Relaxed crystal structures

In2S3 (Cmc21), relaxed in r2SCAN+rVV10:
{"group": "Cmc2_1", "cell": {"a": 3.947, "b": 18.92, "c": 6.377}, "sites": [["In", "4a", 0, 0.3326, 0.016], ["In", "4a", 0, 0.8875, 0.5664], ["S", "4a", 0, 0.4382, 0.7435], ["S", "4a", 0, 0.8981, 0.1894], ["S", "4a", 0, 0.7738, 0.7777]]}

In2Ga4S9 (Cmc21), relaxed in r2SCAN+rVV10:
{"group": "Cmc2_1", "cell": {"a": 11.171, "b": 19.012, "c": 6.078}, "sites": [["Ga", "4a", 0, 0.3343, 0.016], ["In", "8b", 0.3322, 0.3319, 0.01], ["Ga", "4a", 0, 0.8835, 0.5613], ["Ga", "8b", 0.3366, 0.8839, 0.5699], ["S", "4a", 0, 0.4328, 0.7406], ["S", "8b", 0.3325, 0.435, 0.7128], ["S", "4a", 0, 0.899, 0.1982], ["S", "8b", 0.3423, 0.8933, 0.2035], ["S", "4a", 0, 0.7757, 0.742], ["S", "8b", 0.3409, 0.7787, 0.7651]]}

In7Ga5S18 (Cm), relaxed in r2SCAN+rVV10:
{"group": "Cm", "cell": {"a": 19.211, "b": 11.391, "c": 6.188, "beta": 89.54}, "sites": [["In", "2a", 0.3333, 0, 0.016], ["In", "4b", 0.3324, 0.3313, 0.0087], ["In", "2a", 0.6673, 0, 0.5195], ["In", "4b", 0.6663, 0.3334, 0.5182], ["In", "2a", 0.8931, 0, 0.559], ["Ga", "4b", 0.8849, 0.3375, 0.5684], ["Ga", "2a", 0.1149, 0, 0.0744], ["Ga", "4b", 0.116, 0.3338, 0.0748], ["S", "2a", 0.435, 0, 0.7195], ["S", "4b", 0.4383, 0.319, 0.727], ["S", "2a", 0.5662, 0, 0.2261], ["S", "4b", 0.5658, 0.3328, 0.2253], ["S", "2a", 0.9012, 0, 0.1717], ["S", "4b", 0.8955, 0.3336, 0.2092], ["S", "2a", 0.1027, 0, 0.7149], ["S", "4b", 0.1043, 0.3336, 0.7156], ["S", "2a", 0.7779, 0, 0.7616], ["S", "4b", 0.7789, 0.335, 0.7559], ["S", "2a", 0.22, 0, 0.2586], ["S", "4b", 0.2212, 0.3331, 0.2597]]}

In4Al2S9 (Cmc21), relaxed in r2SCAN+rVV10:
{"group": "Cmc2_1", "cell": {"a": 11.48, "b": 19.147, "c": 6.209}, "sites": [["In", "4a", 0, 0.3332, 0.018], ["In", "8b", 0.3313, 0.3333, 0.0075], ["In", "4a", 0, 0.8939, 0.559], ["Al", "8b", 0.3381, 0.8836, 0.5741], ["S", "4a", 0, 0.4335, 0.717], ["S", "8b", 0.3176, 0.4378, 0.7249], ["S", "4a", 0, 0.9024, 0.1722], ["S", "8b", 0.3336, 0.8927, 0.2168], ["S", "4a", 0, 0.7791, 0.7604], ["S", "8b", 0.3353, 0.7786, 0.7555]]}

In4Al2S9 (P21), relaxed in r2SCAN+rVV10:
{"group": "P2_1", "cell": {"a": 6.823, "b": 18.07, "c": 6.787, "beta": 120.34}, "sites": [["In", "2a", 0.675, 0, -0.009], ["Al", "2a", -0.0075, 0.0265, 0.6625], ["S", "2a", 0.0426, 0.0142, 0.3604], ["S", "2a", 0.6738, -0.0221, 0.6259], ["S", "2a", 0.3045, -0.0071, -0.0045], ["In", "2a", 0.0176, 0.1612, 0.3284], ["Al", "2a", 0.677, 0.1912, 0.667], ["S", "2a", 0.3741, 0.1783, 0.3165], ["S", "2a", 0.6447, 0.1482, 0.9598], ["S", "2a", 0.0067, 0.152, 0.699], ["In", "2a", 0.333, 0.3282, 0.3269], ["In", "2a", 0.6822, 0.3548, 0.0135], ["S", "2a", 0.2977, 0.351, 0.9524], ["S", "2a", 0.9959, 0.3067, 0.3674], ["S", "2a", 0.7165, 0.3176, 0.6825]]}

In4Al2S9 (P21), relaxed in r2SCAN+rVV10:
{"group": "P2_1", "cell": {"a": 11.475, "b": 6.208, "c": 9.781, "beta": 101.24}, "sites": [["In", "2a", 0.7781, 0.018, 0.1682], ["In", "2a", 0.1085, 0.0058, 0.1646], ["In", "2a", 0.4461, 0.0065, 0.1654], ["In", "2a", 0.297, 0.5576, 0.2856], ["Al", "2a", 0.632, 0.5733, 0.268], ["Al", "2a", 0.9574, 0.5734, 0.2683], ["S", "2a", 0.8109, 0.7165, 0.367], ["S", "2a", 0.1309, 0.7241, 0.3757], ["S", "2a", 0.4936, 0.7245, 0.3748], ["S", "2a", 0.2993, 0.1711, 0.3003], ["S", "2a", 0.6306, 0.2158, 0.2878], ["S", "2a", 0.965, 0.216, 0.2857], ["S", "2a", 0.2595, 0.7584, 0.0561], ["S", "2a", 0.5947, 0.7543, 0.0582], ["S", "2a", 0.9245, 0.7542, 0.0586]]}

In3AlS6 (I41/amd), relaxed in r2SCAN+rVV10:
{"group": "I4_1/amd", "origin": 2, "cell": {"a": 7.451, "c": 32.453}, "sites": [["Al", "8c", 0, 0, 0], ["In", "8e", 0, 0.25, 0.2063], ["In", "16h", 0, 0.0191, 0.6692], ["S", "16h", 0, 0.0235, 0.7503], ["S", "16h", 0, 0.0016, 0.073], ["S", "16h", 0, 0.0187, 0.4126]]}
